Relaxed structures from a DFT study of thiophene adsorbed on bare anatase TiO2(101)

They can include metastable forms and reference structures, such as a clean host or a free molecule. Learned potentials proposed many of the starting structures, and made any amorphous part.

A slab (C4H4O96STi48), relaxed in r2SCAN+rVV10 with the first 36 atoms held:
153
Lattice="11.3252 0 0 0 10.2475 0 0 0 34" pbc="T T F"
O 3.773 1.525 5
O 7.548 1.525 5
O 11.323 1.525 5
O 1.885 6.649 5
O 5.661 6.649 5
O 9.436 6.649 5
O 1.886 3.627 5.66
O 5.661 3.627 5.66
O 9.436 3.627 5.66
O 3.773 8.751 5.66
O 7.548 8.751 5.66
O 11.323 8.751 5.66
Ti 3.774 3.12 5.878
Ti 7.549 3.12 5.878
Ti 11.324 3.12 5.878
Ti 1.886 8.243 5.878
Ti 5.661 8.243 5.878
Ti 9.436 8.243 5.878
Ti 3.773 0.345 6.408
Ti 7.548 0.345 6.408
Ti 11.323 0.345 6.408
O 3.773 5.083 6.402
O 7.548 5.083 6.402
O 11.323 5.083 6.402
Ti 1.885 5.469 6.408
Ti 5.66 5.469 6.408
Ti 9.435 5.469 6.408
O 1.886 10.207 6.402
O 5.661 10.207 6.402
O 9.436 10.207 6.402
O 3.773 2.171 7.378
O 7.549 2.171 7.378
O 11.324 2.171 7.378
O 1.886 7.295 7.378
O 5.661 7.295 7.378
O 9.436 7.295 7.378
O 1.886 5.042 8.45
O 5.661 5.041 8.45
O 9.435 5.041 8.451
O 3.773 10.163 8.451
O 7.549 10.164 8.452
O 11.324 10.162 8.454
Ti 3.774 1.669 9.321
Ti 7.549 1.669 9.322
Ti 11.323 1.665 9.32
Ti 1.886 6.794 9.321
Ti 5.662 6.794 9.322
Ti 9.436 6.793 9.322
O 1.885 2.068 9.372
O 5.661 2.069 9.37
O 9.437 2.069 9.372
O 3.774 7.194 9.37
O 7.549 7.194 9.37
O 11.324 7.193 9.37
O 3.774 3.565 9.94
O 7.549 3.565 9.942
O 11.323 3.565 9.941
O 1.886 8.688 9.946
O 5.661 8.688 9.946
O 9.436 8.688 9.946
Ti 1.885 3.95 9.988
Ti 5.661 3.951 9.989
Ti 9.437 3.951 9.991
Ti 3.774 9.074 9.992
Ti 7.549 9.075 9.992
Ti 11.324 9.071 9.999
O 3.776 0.608 10.844
O 7.548 0.609 10.845
O 11.321 0.605 10.846
O 1.886 5.735 10.844
O 5.661 5.732 10.844
O 9.438 5.734 10.845
O 1.886 3.532 11.952
O 5.662 3.529 11.959
O 9.434 3.53 11.96
O -0.001 8.643 11.971
O 3.771 8.649 11.963
O 7.553 8.651 11.962
Ti 3.775 0.185 12.812
Ti 7.549 0.187 12.814
Ti 11.321 0.177 12.809
Ti 1.886 5.316 12.809
Ti 5.662 5.312 12.813
Ti 9.437 5.313 12.814
O 1.885 0.57 12.855
O 5.661 0.572 12.862
O 9.436 0.571 12.864
O -0.001 5.7 12.863
O 3.774 5.699 12.86
O 7.55 5.698 12.861
O 3.775 2.068 13.428
O 7.549 2.068 13.434
O 11.322 2.067 13.426
O 5.662 7.192 13.432
Ti 1.884 2.462 13.467
Ti 5.661 2.47 13.482
Ti 9.438 2.468 13.481
O 1.887 7.188 13.456
O 9.436 7.189 13.45
Ti -0.001 7.585 13.515
Ti 3.775 7.592 13.49
Ti 7.549 7.593 13.487
O 1.885 4.22 14.343
O 5.662 4.223 14.351
O 9.441 4.223 14.351
O -0.001 9.349 14.354
O 3.774 9.348 14.353
O 7.546 9.347 14.353
O 1.884 1.973 15.405
O 5.663 1.974 15.431
O 9.434 1.979 15.43
O 3.8 7.098 15.438
O 7.536 7.099 15.435
O 11.317 7.094 15.464
Ti 1.888 3.812 16.365
Ti 5.662 3.803 16.397
Ti 9.441 3.813 16.391
O 3.779 4.194 16.384
O 7.548 4.194 16.386
O 11.324 4.205 16.4
Ti 3.775 8.927 16.392
Ti 7.55 8.928 16.396
Ti 11.319 8.93 16.384
O 1.888 9.311 16.387
O 5.664 9.319 16.394
O 9.431 9.329 16.383
Ti 1.887 1.024 16.902
Ti 5.662 1.026 16.929
Ti 9.436 1.033 16.928
Ti 3.776 6.151 16.942
Ti 7.544 6.15 16.934
Ti 11.323 6.153 17.003
O 0 0.531 17.148
O 3.774 0.521 17.15
O 1.898 5.658 17.096
O 7.549 0.526 17.162
O 5.663 5.637 17.18
O 9.425 5.649 17.155
O 1.898 2.619 17.772
O 5.657 2.626 17.808
O 9.448 2.635 17.807
O 3.773 7.759 17.811
O 7.553 7.754 17.808
O 11.304 7.802 17.816
S 0.192 5.598 19.841
H 1.575 7.606 19.947
H 0.503 3.188 20.067
C 1.609 6.54 20.093
C 1.024 4.128 20.152
C 2.667 5.746 20.417
C 2.331 4.361 20.451
H 3.655 6.137 20.625
H 3.039 3.572 20.665

A slab (C4H4O96STi48), relaxed in r2SCAN+rVV10 with the first 36 atoms held:
153
Lattice="11.3252 0 0 0 10.2475 0 0 0 34" pbc="T T F"
O 3.773 1.525 5
O 7.548 1.525 5
O 11.323 1.525 5
O 1.885 6.649 5
O 5.661 6.649 5
O 9.436 6.649 5
O 1.886 3.627 5.66
O 5.661 3.627 5.66
O 9.436 3.627 5.66
O 3.773 8.751 5.66
O 7.548 8.751 5.66
O 11.323 8.751 5.66
Ti 3.774 3.12 5.878
Ti 7.549 3.12 5.878
Ti 11.324 3.12 5.878
Ti 1.886 8.243 5.878
Ti 5.661 8.243 5.878
Ti 9.436 8.243 5.878
Ti 3.773 0.345 6.408
Ti 7.548 0.345 6.408
Ti 11.323 0.345 6.408
O 3.773 5.083 6.402
O 7.548 5.083 6.402
O 11.323 5.083 6.402
Ti 1.885 5.469 6.408
Ti 5.66 5.469 6.408
Ti 9.435 5.469 6.408
O 1.886 10.207 6.402
O 5.661 10.207 6.402
O 9.436 10.207 6.402
O 3.773 2.171 7.378
O 7.549 2.171 7.378
O 11.324 2.171 7.378
O 1.886 7.295 7.378
O 5.661 7.295 7.378
O 9.436 7.295 7.378
O 1.885 5.042 8.45
O 5.661 5.041 8.451
O 9.435 5.041 8.451
O 3.773 10.163 8.452
O 7.548 10.163 8.452
O 11.323 10.162 8.454
Ti 3.773 1.669 9.321
Ti 7.548 1.669 9.322
Ti 11.322 1.664 9.32
Ti 1.886 6.794 9.321
Ti 5.661 6.794 9.322
Ti 9.435 6.793 9.321
O 1.885 2.068 9.372
O 5.661 2.069 9.371
O 9.436 2.068 9.372
O 3.773 7.194 9.37
O 7.548 7.194 9.37
O 11.323 7.193 9.37
O 3.773 3.565 9.941
O 7.548 3.565 9.941
O 11.323 3.565 9.94
O 1.886 8.688 9.946
O 5.661 8.688 9.947
O 9.436 8.688 9.946
Ti 1.884 3.949 9.988
Ti 5.66 3.951 9.989
Ti 9.437 3.95 9.99
Ti 3.773 9.075 9.992
Ti 7.548 9.075 9.992
Ti 11.323 9.07 9.999
O 3.775 0.608 10.844
O 7.548 0.609 10.845
O 11.321 0.605 10.846
O 1.885 5.735 10.844
O 5.661 5.733 10.843
O 9.437 5.733 10.845
O 1.885 3.531 11.953
O 5.661 3.529 11.959
O 9.434 3.529 11.958
O -0.001 8.643 11.97
O 3.77 8.65 11.964
O 7.551 8.651 11.962
Ti 3.775 0.185 12.814
Ti 7.547 0.187 12.815
Ti 11.321 0.177 12.809
Ti 1.886 5.316 12.808
Ti 5.661 5.312 12.812
Ti 9.436 5.314 12.812
O 1.885 0.57 12.857
O 5.661 0.573 12.861
O 9.435 0.571 12.863
O 3.773 5.701 12.86
O 7.548 5.699 12.861
O 11.324 5.7 12.863
O 3.774 2.068 13.427
O 7.548 2.068 13.433
O 11.322 2.066 13.429
O 5.661 7.193 13.434
O 9.435 7.189 13.447
Ti 1.883 2.463 13.469
Ti 5.66 2.47 13.482
Ti 9.437 2.468 13.48
O 1.886 7.187 13.457
Ti 3.775 7.593 13.492
Ti 7.547 7.594 13.487
Ti 11.323 7.585 13.515
O 1.886 4.221 14.342
O 9.439 4.223 14.349
O 5.659 4.224 14.35
O 3.775 9.35 14.354
O 7.544 9.348 14.354
O 11.324 9.347 14.354
O 1.889 1.976 15.41
O 5.66 1.974 15.431
O 9.43 1.979 15.428
O 3.799 7.102 15.44
O 7.54 7.1 15.434
O 11.31 7.09 15.464
Ti 1.883 3.817 16.361
Ti 5.661 3.804 16.396
Ti 9.442 3.815 16.386
O 3.775 4.196 16.388
O 7.549 4.195 16.381
O 11.323 4.208 16.388
Ti 3.774 8.927 16.399
Ti 7.549 8.928 16.399
Ti 11.319 8.933 16.383
O 1.888 9.317 16.387
O 5.663 9.319 16.399
O 9.43 9.33 16.382
Ti 1.887 1.028 16.909
Ti 5.661 1.028 16.931
Ti 9.435 1.034 16.926
Ti 7.545 6.148 16.931
Ti 3.776 6.152 16.942
Ti 0.001 6.161 17.007
O 11.324 0.534 17.144
O 1.892 5.671 17.095
O 3.773 0.525 17.153
O 7.549 0.526 17.162
O 5.664 5.64 17.173
O 9.426 5.644 17.17
O 1.88 2.628 17.778
O 5.662 2.629 17.806
O 9.453 2.638 17.804
O 3.771 7.756 17.814
O 7.558 7.751 17.809
O 11.305 7.803 17.812
H 0.033 3.637 19.32
C 0.481 4.542 19.702
H 10.155 5.941 19.775
C 11.208 5.755 19.941
S 2.132 4.567 20.155
C 0.782 6.712 20.483
C 2.035 6.203 20.658
H 0.512 7.734 20.704
H 2.913 6.708 21.029

A slab (C4H4O96STi48), relaxed in r2SCAN+rVV10 with the first 36 atoms held:
153
Lattice="11.3252 0 0 0 10.2475 0 0 0 34" pbc="T T F"
O 3.773 1.525 5
O 7.548 1.525 5
O 11.323 1.525 5
O 1.885 6.649 5
O 5.661 6.649 5
O 9.436 6.649 5
O 1.886 3.627 5.66
O 5.661 3.627 5.66
O 9.436 3.627 5.66
O 3.773 8.751 5.66
O 7.548 8.751 5.66
O 11.323 8.751 5.66
Ti 3.774 3.12 5.878
Ti 7.549 3.12 5.878
Ti 11.324 3.12 5.878
Ti 1.886 8.243 5.878
Ti 5.661 8.243 5.878
Ti 9.436 8.243 5.878
Ti 3.773 0.345 6.408
Ti 7.548 0.345 6.408
Ti 11.323 0.345 6.408
O 3.773 5.083 6.402
O 7.548 5.083 6.402
O 11.323 5.083 6.402
Ti 1.885 5.469 6.408
Ti 5.66 5.469 6.408
Ti 9.435 5.469 6.408
O 1.886 10.207 6.402
O 5.661 10.207 6.402
O 9.436 10.207 6.402
O 3.773 2.171 7.378
O 7.549 2.171 7.378
O 11.324 2.171 7.378
O 1.886 7.295 7.378
O 5.661 7.295 7.378
O 9.436 7.295 7.378
O 1.886 5.038 8.454
O 5.66 5.039 8.451
O 9.436 5.04 8.451
O 3.773 10.165 8.45
O 7.549 10.164 8.451
O 11.323 10.164 8.452
Ti 3.773 1.67 9.321
Ti 7.549 1.669 9.321
Ti 11.323 1.669 9.322
Ti 1.885 6.788 9.32
Ti 5.661 6.792 9.321
Ti 9.436 6.793 9.322
O 1.886 2.069 9.371
O 5.661 2.07 9.37
O 9.436 2.07 9.37
O 3.773 7.191 9.372
O 7.548 7.192 9.37
O 11.324 7.192 9.372
O 3.773 3.564 9.946
O 7.549 3.564 9.946
O 11.323 3.564 9.946
O 1.885 8.688 9.941
O 5.661 8.688 9.94
O 9.436 8.688 9.942
Ti 1.885 3.946 9.999
Ti 5.661 3.95 9.991
Ti 9.436 3.951 9.991
Ti -0.001 9.074 9.991
Ti 3.772 9.073 9.988
Ti 7.548 9.074 9.989
O 0 0.609 10.845
O 3.773 0.611 10.844
O 7.548 0.608 10.844
O 1.883 5.728 10.846
O 5.663 5.731 10.844
O 9.435 5.732 10.845
O 1.886 3.518 11.971
O 5.658 3.525 11.963
O 9.44 3.526 11.962
O 3.773 8.654 11.952
O 7.549 8.652 11.959
O 11.321 8.652 11.959
Ti -0.001 0.188 12.814
Ti 3.773 0.19 12.809
Ti 7.549 0.187 12.812
Ti 1.883 5.3 12.809
Ti 5.662 5.308 12.812
Ti 9.435 5.309 12.814
O 1.886 0.575 12.864
O 5.661 0.574 12.86
O 9.437 0.574 12.861
O 3.772 5.693 12.855
O 7.548 5.694 12.862
O 11.323 5.693 12.863
O 7.549 2.068 13.431
O 1.884 7.19 13.425
O 5.661 7.19 13.428
O 9.436 7.19 13.433
O 3.774 2.063 13.455
O 11.323 2.064 13.45
Ti 1.886 2.46 13.516
Ti 5.662 2.467 13.489
Ti 9.435 2.468 13.486
Ti 0 7.59 13.481
Ti 3.77 7.585 13.467
Ti 7.548 7.592 13.482
O 3.771 9.342 14.343
O 1.886 4.224 14.355
O 5.661 4.223 14.353
O 9.433 4.222 14.353
O 0.002 9.345 14.351
O 7.548 9.346 14.35
O 5.686 1.973 15.438
O 9.421 1.974 15.434
O 3.77 7.095 15.405
O 7.549 7.095 15.431
O 11.321 7.1 15.43
O 1.879 1.969 15.464
Ti 1.881 3.804 16.385
Ti 5.662 3.8 16.394
Ti 9.437 3.803 16.396
O 3.775 4.186 16.387
O 7.55 4.193 16.395
O 11.318 4.203 16.384
Ti 0.002 8.935 16.389
Ti 3.774 8.933 16.366
Ti 7.548 8.924 16.397
O 1.885 9.326 16.399
O 5.665 9.315 16.383
O 9.434 9.315 16.386
Ti 5.662 1.025 16.941
Ti 9.43 1.024 16.932
Ti 3.773 6.146 16.902
Ti 7.548 6.147 16.928
Ti 11.323 6.155 16.928
Ti 1.885 1.026 17.004
O 3.784 0.531 17.1
O 11.31 0.524 17.15
O 1.887 5.653 17.148
O 7.549 0.511 17.178
O 5.661 5.643 17.15
O 9.435 5.648 17.161
O 5.657 2.631 17.812
O 9.44 2.627 17.808
O 1.868 2.676 17.817
O 3.785 7.741 17.773
O 7.544 7.747 17.808
O 0.01 7.757 17.806
S 2.025 0.458 19.828
H 3.445 2.439 19.974
H 2.282 8.29 20.049
C 3.455 1.371 20.115
C 2.82 9.218 20.152
C 4.488 0.555 20.462
C 4.124 9.425 20.483
H 5.478 0.925 20.695
H 4.811 8.621 20.71

A slab (C4H4O96STi48), relaxed in r2SCAN+rVV10 with the first 36 atoms held:
153
Lattice="11.3252 0 0 0 10.2475 0 0 0 34" pbc="T T F"
O 3.773 1.525 5
O 7.548 1.525 5
O 11.323 1.525 5
O 1.885 6.649 5
O 5.661 6.649 5
O 9.436 6.649 5
O 1.886 3.627 5.66
O 5.661 3.627 5.66
O 9.436 3.627 5.66
O 3.773 8.751 5.66
O 7.548 8.751 5.66
O 11.323 8.751 5.66
Ti 3.774 3.12 5.878
Ti 7.549 3.12 5.878
Ti 11.324 3.12 5.878
Ti 1.886 8.243 5.878
Ti 5.661 8.243 5.878
Ti 9.436 8.243 5.878
Ti 3.773 0.345 6.408
Ti 7.548 0.345 6.408
Ti 11.323 0.345 6.408
O 3.773 5.083 6.402
O 7.548 5.083 6.402
O 11.323 5.083 6.402
Ti 1.885 5.469 6.408
Ti 5.66 5.469 6.408
Ti 9.435 5.469 6.408
O 1.886 10.207 6.402
O 5.661 10.207 6.402
O 9.436 10.207 6.402
O 3.773 2.171 7.378
O 7.549 2.171 7.378
O 11.324 2.171 7.378
O 1.886 7.295 7.378
O 5.661 7.295 7.378
O 9.436 7.295 7.378
O 1.886 5.039 8.453
O 5.661 5.039 8.451
O 9.436 5.04 8.452
O 3.774 10.165 8.45
O 7.549 10.164 8.451
O 11.323 10.164 8.452
Ti -0.001 1.669 9.322
Ti 3.775 1.67 9.32
Ti 7.55 1.669 9.322
Ti 1.885 6.789 9.32
Ti 5.662 6.792 9.321
Ti 9.437 6.793 9.322
O 1.887 2.069 9.37
O 5.662 2.07 9.37
O 9.437 2.07 9.37
O -0.001 7.192 9.371
O 3.773 7.191 9.372
O 7.549 7.192 9.371
O -0.001 3.564 9.945
O 3.775 3.564 9.945
O 7.55 3.564 9.946
O 1.886 8.688 9.941
O 5.662 8.688 9.941
O 9.437 8.688 9.943
Ti 1.886 3.946 9.996
Ti 5.662 3.95 9.992
Ti 9.437 3.951 9.991
Ti 0 9.075 9.991
Ti 3.773 9.073 9.988
Ti 7.549 9.075 9.991
O 0 0.609 10.845
O 3.775 0.611 10.844
O 7.55 0.609 10.844
O 1.883 5.729 10.845
O 5.663 5.73 10.844
O 9.437 5.731 10.845
O 1.888 3.519 11.966
O 5.661 3.524 11.964
O 9.44 3.526 11.961
O 3.774 8.654 11.953
O 7.55 8.652 11.96
O 11.322 8.652 11.961
Ti 0.001 0.188 12.815
Ti 3.776 0.19 12.809
Ti 7.551 0.187 12.814
Ti 1.883 5.302 12.807
Ti 5.663 5.307 12.812
Ti 9.436 5.309 12.814
O 1.889 0.574 12.86
O 5.663 0.575 12.861
O 9.438 0.573 12.862
O 3.773 5.693 12.855
O 7.549 5.695 12.862
O 11.324 5.694 12.865
O 0 2.065 13.446
O 7.551 2.067 13.436
O 1.885 7.189 13.428
O 5.663 7.19 13.428
O 9.437 7.191 13.434
O 3.777 2.063 13.452
Ti 1.888 2.46 13.506
Ti 5.664 2.467 13.493
Ti 9.438 2.468 13.487
Ti 0 7.592 13.484
Ti 3.772 7.585 13.468
Ti 7.549 7.592 13.484
O 3.776 9.343 14.343
O 1.887 4.221 14.35
O 5.662 4.223 14.354
O 9.431 4.221 14.352
O 0.005 9.348 14.353
O 7.548 9.346 14.353
O 5.686 1.973 15.441
O 9.435 1.972 15.436
O 3.774 7.096 15.406
O 7.552 7.098 15.432
O 11.318 7.103 15.432
O 1.882 1.963 15.454
Ti 1.876 3.808 16.378
Ti 5.663 3.801 16.395
Ti 9.436 3.803 16.397
O 3.774 4.183 16.39
O 7.552 4.196 16.392
O 11.314 4.208 16.373
Ti 0.007 8.935 16.397
Ti 3.776 8.935 16.364
Ti 7.552 8.928 16.398
O 1.889 9.327 16.396
O 5.666 9.317 16.393
O 9.44 9.318 16.386
Ti 5.665 1.028 16.949
Ti 9.439 1.024 16.937
Ti 3.773 6.144 16.902
Ti 7.549 6.149 16.93
Ti 11.321 6.155 16.928
Ti 1.895 1.034 16.991
O 3.783 0.547 17.09
O 5.661 5.646 17.148
O 1.884 5.653 17.139
O 7.557 0.514 17.179
O 11.32 0.516 17.184
O 9.435 5.647 17.165
O 5.675 2.636 17.813
O 9.444 2.629 17.81
O 1.836 2.675 17.802
O 3.777 7.74 17.771
O 0.012 7.756 17.809
O 7.547 7.751 17.809
H 2.086 8.736 19.635
C 2.2 0.631 19.937
H 1.171 0.954 19.887
C 2.698 9.601 19.856
H 4.684 8.646 20.029
C 4.096 9.551 20.076
C 4.628 0.542 20.33
S 3.437 1.764 20.296
H 5.656 0.796 20.543
